Relaxed structures: amorphous As27Se42S31

A learned potential made each cell by melting and quenching, and DFT then relaxed it at 0 K.

A cell of the glass, with its volume free (As26S30Se41), relaxed in r2SCAN+rVV10:
97
Lattice="14.0119 0 0 0 14.0119 0 0 0 14.0119" pbc="T T T"
S 13.182 8.371 0.136
Se 3.43 0.73 0.235
Se 13.991 1.056 0.424
Se 10.331 10.923 0.393
Se 10.746 5.652 0.545
Se 9.122 8.971 0.825
S 8.933 0.124 0.95
S 10.709 1.18 0.859
Se 2.857 7.016 0.874
Se 4.836 11.854 0.89
Se 5.557 9.612 1.088
Se 6.273 6.075 1.335
As 12.297 13.674 1.438
As 5.445 1.359 1.489
S 13.876 5.287 1.532
As 1.713 0.122 1.839
Se 1.066 10.635 1.825
As 2.154 4.896 1.927
As 0.28 8.325 2.134
S 7.508 9.642 2.137
Se 12.905 3.595 2.569
S 4.858 3.101 2.834
S 8.636 13.44 2.815
S 7.766 6.397 2.892
Se 8.779 2.909 3.052
S 1.704 1.988 3.197
Se 12.071 8.488 3.157
Se 4.422 12.448 3.213
Se 11.967 10.83 3.532
S 12.055 0.487 3.605
As 7.689 1.106 4.122
As 4.134 10.22 4.103
As 3.726 1.69 4.231
As 7.614 4.609 4.317
Se 12.893 4.334 4.715
Se 13.732 13.661 4.842
S 9.482 5.501 5.29
Se 4.961 7 5.312
Se 6.158 10.578 5.375
S 1.774 6.788 5.549
S 2.452 10.644 5.623
Se 11.076 10.846 5.661
As 0.817 3.139 5.768
Se 3.263 3.275 5.948
As 6.858 8.303 5.869
S 9.049 0.775 6.037
S 10.467 2.209 6.091
S 2.457 12.595 6.215
S 13.924 1.077 6.444
Se 12.872 9.657 6.726
Se 5.82 13.771 6.727
As 13.977 6.549 6.904
Se 9.614 4.097 6.978
As 3.228 7.513 7.166
Se 5.772 1.979 7.499
S 0.47 4.227 7.671
Se 3.904 12.916 7.837
S 3.953 5.593 8.213
As 6.69 8.134 8.406
Se 9.085 7.785 8.543
Se 0.834 7.748 8.701
As 7.872 2.026 8.813
Se 10.424 11.492 8.828
S 13.623 12.521 8.844
Se 6.426 10.43 8.992
As 12.635 10.433 8.974
As 12.299 2.734 9.209
S 12.149 4.995 9.579
Se 1.861 1.576 9.736
As 11.713 13.343 9.73
Se 7.614 13.757 9.764
As 2.456 5.208 9.861
S 3.184 3.118 10.573
Se 6.948 3.327 10.584
Se 3.049 9.563 10.605
Se 10.562 2.28 10.823
As 2.974 11.985 10.831
Se 13.832 1.865 10.888
Se 9.088 7.828 10.94
As 10.377 4.734 10.998
As 5.448 9.805 11.11
S 3.715 6.142 11.546
S 10.826 8.966 11.551
As 5.991 1.439 11.816
S 5.066 11.937 11.813
S 7.901 0.221 11.883
As 9.896 11.038 12.019
Se 11.879 12.38 12.002
Se 12.046 5.381 12.549
S 0.61 8.66 12.729
Se 1.48 12.186 12.674
As 1.978 5.87 12.958
S 7.557 5.935 13.482
As 2.145 10.112 13.728
Se 6.216 2.823 13.775
S 8.954 4.527 13.919
S 2.576 3.872 14.009

A cell of the glass, with its volume free (As28S32Se43), relaxed in r2SCAN+rVV10:
103
Lattice="14.4247 0 0 0 14.4247 0 0 0 14.4247" pbc="T T T"
S 6.403 12.647 0.415
S 8.966 6.954 0.455
S 13.259 11.353 0.947
As 12.21 13.412 0.869
Se 5.864 3.123 1.006
S 5.852 5.325 0.953
Se 13.947 6.695 0.962
As 14.167 4.278 1.17
S 2.955 7.869 1.346
As 10.504 8.389 1.342
Se 9.208 10.441 1.536
S 6.278 8.292 1.897
S 1.846 4.581 1.954
S 9.302 3.618 2.085
As 7.538 6.417 2.147
As 6.583 14.126 2.124
S 8.836 14.017 2.45
As 11.24 2.383 2.506
As 1.365 6.737 2.529
As 3.187 10.641 2.851
As 4.488 7.455 2.985
As 0.884 13.631 3.117
Se 13.013 14.273 3.063
Se 1.299 1.574 3.241
Se 12.762 4.095 3.219
S 1.014 10.417 3.49
Se 6.134 12.217 3.538
S 10.272 7.986 3.568
S 11.263 11.458 3.814
S 3.494 1.567 3.914
As 9.444 10.105 3.917
Se 3.9 12.6 4.21
Se 4.084 3.619 4.302
S 4.125 9.246 4.341
As 8.925 0.35 4.594
Se 7.003 1.867 4.593
S 10.648 1.851 4.638
Se 8.369 5.144 5.344
S 0.907 4.864 5.385
S 1.004 13.265 5.412
As 1.204 11.02 5.664
S 3.914 6.289 5.931
S 6.96 8.204 5.919
Se 11.851 11.86 5.898
As 2.901 4.298 6.331
S 11.957 4.947 6.325
As 8.064 3.012 6.468
Se 13.436 10.247 6.459
Se 13.975 2.057 6.612
Se 6.558 11.707 6.7
Se 4.352 0.753 7.082
As 13.998 4.397 7.153
As 8.041 6.646 7.185
Se 10.129 7.917 7.166
S 6.239 3.572 7.692
As 6.462 9.49 7.723
Se 8.467 12.403 7.744
Se 4.054 9.433 7.772
Se 11.433 6.234 8.102
As 4.127 7.036 8.06
As 12.53 1.491 8.396
Se 13.277 13.59 8.442
S 2.766 0.148 8.579
Se 6.011 1.566 8.556
Se 1.838 6.816 8.731
Se 9.727 3.798 9.386
Se 1.361 3.231 9.626
Se 5.397 12.102 9.726
S 2.711 1.502 10.057
Se 7.73 12.759 10.185
Se 9.068 1.726 10.342
Se 13.663 2.585 10.318
Se 8.827 10.623 10.406
Se 12.682 9.871 10.494
S 5.049 5.024 10.558
Se 1.227 12.15 10.637
Se 8.634 5.417 10.724
As 1.73 8.312 10.69
As 13.716 13.566 10.798
As 5.057 7.311 10.961
S 14.383 7.006 11.267
Se 10.558 6.618 11.464
Se 12.048 11.878 11.518
Se 4.401 11.488 11.728
Se 10.754 1.147 11.908
S 11.8 4.956 12.204
S 3.236 7.482 12.228
As 2.799 13.272 12.152
Se 4.32 4.023 12.373
Se 5.531 0.844 12.459
As 13.234 8.529 12.487
S 8.764 10.114 12.542
Se 6.71 7.284 12.738
S 6.894 9.47 13.026
As 6.417 3.034 13.062
Se 7.196 13.713 13.078
S 0.652 9.473 13.336
As 0.035 11.764 13.533
S 13.459 14.418 13.843
Se 9.797 1.478 14.014
S 11.55 4.792 14.217
As 9.458 3.874 14.305
Se 2.395 12.243 14.276

A cell of the glass, with its volume free (As26S30Se41), relaxed in r2SCAN+rVV10:
97
Lattice="14.0337 0 0 0 14.0337 0 0 0 14.0337" pbc="T T T"
Se 10.165 2.122 0.042
Se 12.468 1.555 0.228
Se 4.284 13.267 0.181
As 8.432 4.972 0.274
Se 1.394 10.951 0.57
Se 12.141 11.76 0.602
S 1.518 7.147 0.817
Se 5.883 2.352 0.995
Se 6.878 6.502 1.319
S 2.602 2.336 1.366
As 0.439 5.167 1.39
As 3.673 11.219 1.389
As 4.163 3.96 1.58
S 10.144 5.532 1.694
Se 7.444 12.759 1.877
As 4.26 0.841 1.968
As 10.471 10.827 2.059
S 0.569 0.084 2.193
As 12.394 0.545 2.395
As 0.587 11.907 2.635
S 9.469 12.821 2.69
As 0.832 8.056 2.802
Se 13.158 6.404 3.082
S 12.69 2.654 3.287
S 6.979 5.476 3.257
S 4.084 7.751 3.5
Se 2.839 11.995 3.506
As 9.244 4.978 3.625
Se 6.076 11.934 3.605
Se 9.052 2.549 3.698
Se 4.386 3.766 4.047
Se 11.984 10.718 3.97
S 2.321 6.895 4.112
As 2.109 3.28 4.578
Se 10.214 7.637 5.118
Se 6.929 9.089 5.056
Se 10.124 9.964 5.211
Se 6.068 13.698 5.194
S 2.615 1.228 5.303
S 12.509 2.35 5.329
As 4.549 8.764 5.49
S 7.955 2.923 5.576
S 13.977 13.246 5.582
Se 11.502 4.19 6.038
Se 9.996 0.027 6.22
As 7.253 6.981 6.197
S 4.995 6.892 6.709
S 2.293 4.579 6.762
As 1.02 0.759 6.9
As 6.672 12.277 7.018
As 12.72 12.129 7.128
S 9.003 12.299 7.092
As 9.43 3.588 7.18
S 4.783 2.611 7.298
Se 11.237 7.192 7.264
Se 0.272 4.76 7.489
Se 10.328 1.497 8.031
S 0.218 10.672 8.005
S 3.008 3.122 8.112
Se 2.61 13.419 8.103
Se 6.308 3.938 8.162
Se 7.766 7.608 8.541
Se 9.886 8.642 8.493
Se 6.282 13.93 8.714
S 4.368 9.903 9.025
Se 13.039 13.65 9.002
As 0.964 12.249 9.463
Se 2.221 7.364 9.646
As 4.589 7.727 9.888
As 8.323 13.278 9.869
S 7.055 2.868 10.021
Se 7.975 10.882 9.989
S 0.379 2.386 10.423
Se 1.156 4.603 10.528
Se 12.47 6.924 10.5
As 9.283 5.43 10.645
S 4.417 11.159 10.621
Se 10.962 3.664 10.884
Se 1.41 9.227 10.878
Se 12.027 10.789 10.926
Se 3.789 1.592 11.096
S 7.329 4.434 11.271
As 11.221 8.607 11.735
Se 9.878 1.794 11.791
Se 1.613 1.341 11.888
S 4.132 3.795 11.874
S 4.642 8.187 12.072
As 3.294 9.97 12.194
Se 7.431 13.564 12.154
As 7.273 11.176 12.292
S 2.331 4.372 12.478
As 13.866 6.841 12.539
As 10.801 12.042 12.569
Se 9.056 6.667 12.71
S 9.249 10.583 13.338
S 13.155 4.926 13.623
S 12.538 8.387 13.557

A cell of the glass, with its volume free (As28S32Se43), relaxed in r2SCAN+rVV10:
103
Lattice="14.1744 0 0 0 14.1744 0 0 0 14.1744" pbc="T T T"
S 5.467 10.98 0.106
As 6.36 13.066 0.081
Se 4.441 7.406 0.188
As 10.027 7.571 0.347
S 9.844 13.993 0.332
As 11.979 13.218 0.438
Se 1.736 1.752 0.462
Se 2.299 11.266 0.453
S 12.842 5.538 0.63
Se 7.786 7.094 1.148
S 0.225 11.046 1.156
Se 4.75 0.117 1.423
S 10.753 9.438 1.464
S 1.744 5.191 1.687
Se 10.918 5.758 1.689
As 6.331 10.419 2.206
S 14.128 5.89 2.279
S 7.638 12.189 2.31
Se 2.011 3.071 2.391
Se 0.324 9.288 2.53
Se 6.482 3.091 2.683
S 8.339 1.896 2.824
Se 8.233 6.556 3.434
S 10.916 8.977 3.43
Se 4.607 5.738 3.512
Se 4.519 11.28 3.576
As 5.376 13.516 3.613
As 12.93 2.909 3.775
Se 11.926 0.73 4.021
Se 3.071 0.054 4.252
As 6.708 4.88 4.264
Se 8.97 9.556 4.376
Se 10.894 4.014 4.484
Se 0.979 10.122 4.591
S 8.411 1.235 4.77
S 9.213 11.662 4.912
S 1.535 6.162 5.134
As 3.246 4.652 5.289
Se 12.994 10.669 5.51
As 10.452 1.872 5.593
S 4.068 8.797 5.648
Se 0.073 2.82 5.899
Se 6.163 8.291 5.975
As 14.062 5.149 6.343
As 11.248 6.907 6.462
As 3.287 14.166 6.642
Se 4.802 1.923 6.749
S 5.042 12.671 6.754
Se 10.196 11.354 6.951
Se 4.28 5.483 7.281
Se 9.263 8.042 7.292
As 3.142 7.63 7.374
S 7.708 3.782 7.452
S 12.958 8.148 7.473
Se 1.906 11.15 7.474
S 13.559 13.648 7.493
Se 9.914 13.609 7.57
As 13.742 11.409 7.712
S 10.959 5.343 8.103
Se 6.346 9.306 8.098
S 7.94 1.956 8.308
Se 0.778 5.069 8.6
Se 5.703 13.174 8.788
As 5.715 1.482 8.892
S 4.444 8.501 9.011
As 11.939 13.699 9.035
Se 7.357 5.27 9.077
Se 11.89 1.874 9.23
As 9.432 6.607 9.242
As 13.617 6.978 9.285
S 2.276 14.135 9.698
As 8.233 11.501 9.806
As 2.499 12.046 9.84
S 0.914 8.524 9.909
Se 9.573 3.701 10.631
As 13.411 9.937 10.645
S 9.472 9.849 10.899
S 4.2 5.749 11.039
S 0.408 11.786 10.97
Se 8.964 13.494 10.995
Se 6.271 10.844 11.1
Se 3.185 2.555 11.252
Se 12.053 7.032 11.328
Se 10.874 1.991 11.583
Se 14.009 3.328 11.8
S 7.174 7.358 11.941
As 4.915 7.704 11.995
S 6.801 2.362 12.067
S 0.946 5.16 12.209
Se 4.904 13.673 12.202
As 7.809 9.542 12.451
As 3.167 4.525 12.635
Se 13.253 8.431 12.678
Se 13.213 0.282 12.894
As 4.76 1.754 12.915
As 9.355 4.695 12.869
Se 6.928 4.328 13.035
S 2.322 9.771 12.977
Se 11.469 11.518 12.986
As 9.176 12.356 13.126
S 10.187 2.92 13.823
S 2.327 7.923 13.821
As 13.645 2.351 14.037

A cell of the glass, with its volume free (As26S30Se41), relaxed in r2SCAN+rVV10:
97
Lattice="13.9377 0 0 0 13.9377 0 0 0 13.9377" pbc="T T T"
As 0.855 1.991 0.031
Se 8.16 0.976 0.077
As 4.211 11.441 0.154
Se 13.282 3.853 0.255
Se 11.399 6.662 0.434
As 9.715 12.215 0.508
S 1.502 6.955 0.688
As 1.256 12.553 0.651
S 11.272 10.633 1.045
Se 5.269 2.095 1.147
Se 13.589 0.313 1.352
S 3.728 0.574 1.463
As 8.189 7.591 1.54
Se 4.283 9.49 1.581
As 0.871 5.023 1.805
Se 8.841 5.298 1.909
S 0.742 10.763 1.899
S 4.658 12.759 1.994
As 12.726 7.869 2.067
Se 10.255 13.82 2.335
As 8.013 13.235 2.976
S 13.404 6.032 3.235
As 2.686 10.463 3.164
As 10.872 10.726 3.292
S 5.826 4.38 3.36
S 7.02 7.614 3.496
Se 8.432 10.872 3.526
Se 3.279 6.88 3.575
Se 10.898 8.296 3.619
Se 11.42 3.052 3.896
S 1.744 8.46 3.872
As 7.671 5.519 4.021
Se 2.242 0.071 4.37
Se 13.66 2.64 4.505
As 13.749 0.201 4.565
Se 5.501 0.949 4.897
Se 7.859 0.686 4.991
Se 3.017 3.559 5.147
As 5.419 3.349 5.316
S 4.956 9.92 5.311
S 13.477 10.434 5.436
Se 3.229 5.826 5.734
S 10.414 3.533 5.788
Se 4.891 11.993 6.163
Se 2.668 12.703 6.38
Se 11.31 5.404 6.581
As 9.45 7.006 6.557
S 4.009 8.711 6.65
As 12.258 11.824 6.789
Se 13.743 13.74 6.945
S 0.155 7.571 7.211
As 0.788 9.743 7.188
Se 6.26 6.054 7.291
Se 8.235 10.856 7.288
As 9.345 0.241 7.74
Se 10.951 8.453 7.802
S 0.57 4.006 7.896
S 8.249 5.978 8.185
Se 5.294 8.043 8.283
S 1.514 2.265 8.373
Se 7.557 12.753 8.492
S 3.523 2.521 8.624
Se 11.921 1.822 8.712
S 8.357 2.028 8.731
As 1.65 6.959 8.823
Se 13.16 10.793 8.774
As 9.727 10.127 9.031
Se 11.045 13.708 9.449
As 10.119 3.24 9.517
Se 0.335 5.186 9.798
Se 2.723 10.214 9.97
S 8.167 9.039 10.244
Se 4.462 13.144 10.28
S 4.106 5.292 10.538
Se 1.114 8.617 10.547
Se 3.687 3.119 10.762
S 6.04 5.558 11.038
S 11.163 5.933 11.013
As 5.783 11.177 11.023
As 1.064 13.423 11.06
S 4.215 9.627 11.538
S 11.329 9.159 11.71
Se 13.91 1.514 11.786
Se 10.06 2.673 11.85
As 9.154 0.459 11.853
S 3.155 13.926 11.871
Se 9.225 6.173 12.033
As 9.181 8.645 12.239
As 12.461 7.279 12.299
Se 0.279 11.702 12.569
S 10.845 13.103 12.72
Se 6.129 1.659 12.944
S 2.46 6.235 12.979
S 6.323 11.468 13.188
As 6.207 5.264 13.362
Se 3.877 4.727 13.844
S 6.519 7.446 13.814

A cell of the glass, with its volume free (As28S32Se43), relaxed in r2SCAN+rVV10:
103
Lattice="14.3929 0 0 0 14.3929 0 0 0 14.3929" pbc="T T T"
As 14.222 13.741 0.347
S 13.153 6.128 0.441
S 13.431 10.253 0.376
S 7.646 9.322 0.669
Se 3.852 9.221 0.804
As 6.811 11.438 0.797
As 9.823 10.048 0.891
Se 9.105 12.344 1.063
Se 1.555 0.843 1.156
Se 10.484 3.696 1.297
S 14.251 4.71 1.404
As 11.042 6.046 1.463
As 3.375 13.66 1.488
Se 14.111 8.978 2.173
Se 4.696 1.088 2.369
As 5.415 6.941 2.75
Se 7.558 5.817 2.893
S 5.96 11.422 2.928
Se 8.413 0.877 2.977
As 2.238 6.881 3.071
Se 10.493 9.588 3.149
Se 11.581 13.668 3.259
Se 0.422 5.329 3.448
S 0.054 10.749 3.439
S 3.942 5.433 3.543
S 2.047 11.142 3.583
As 7.148 9.639 3.735
As 13.774 14.361 4.018
Se 13.338 2.336 4.185
As 7.019 2.421 4.24
As 10.269 0.965 4.504
As 9.717 11.517 4.455
As 3.964 0.426 4.577
As 9.826 4.723 4.692
Se 5.429 8.282 4.748
Se 8.357 6.626 5.021
Se 2.455 2.249 5.166
S 12.164 7.05 5.24
Se 1.529 7.931 5.158
As 2.712 10.012 5.499
Se 5.972 0.864 5.824
Se 7.96 10.49 5.817
Se 11.675 11.515 5.913
Se 8.57 3.089 5.969
Se 9.15 14.068 6.237
Se 11.572 5.141 6.323
S 13.793 14.174 6.313
As 13.741 2.021 6.561
S 12.94 8.288 6.597
S 2.885 5.331 6.678
S 1.008 10.807 6.781
Se 3.743 3.34 6.86
Se 4.427 12.601 7.222
S 11.606 2.205 7.413
Se 11.486 9.78 7.423
S 6.221 5.527 7.615
S 1.11 5.339 7.82
As 10.834 0.143 7.953
Se 9.379 7.433 8.031
As 3.158 14.389 8.244
As 8.319 5.318 8.492
S 8.705 11.155 8.679
Se 0.973 7.3 8.774
Se 4.142 10.925 8.819
As 7.784 9.083 8.948
As 1.75 10.956 8.92
S 4.691 7.609 9.245
S 1.482 13.189 9.22
Se 7.53 0.051 9.623
Se 9.463 1.397 9.551
As 5.22 5.424 9.65
As 5.957 1.839 9.947
Se 12.734 5.906 10.035
Se 4.165 0.296 10.418
Se 10.962 4.432 10.424
S 11.987 7.982 10.44
Se 10.071 11.602 10.359
Se 7.399 5.403 10.723
S 12.744 0.306 10.809
S 1.663 7.069 10.859
Se 3.487 8.379 10.909
S 8.283 8.719 11.142
As 13.539 12.648 11.438
S 6.788 11.826 11.58
As 8.719 10.686 12.122
Se 6.757 1.85 12.262
S 5.469 10.469 12.429
S 11.361 3.733 12.491
Se 12.094 8.456 12.534
As 11.377 0.311 12.643
As 3.684 11.9 12.566
S 0.873 13.363 12.748
Se 5.114 6.546 12.95
S 14.08 9.556 13.012
S 11.863 12.482 12.994
As 9.468 4.338 13.583
Se 5.268 2.996 13.668
Se 4.623 13.797 13.83
S 9.79 6.564 14.032
S 6.107 4.992 14.187
Se 3.221 7.153 14.233
S 2.567 10.697 14.18
Se 12.856 1.283 14.307
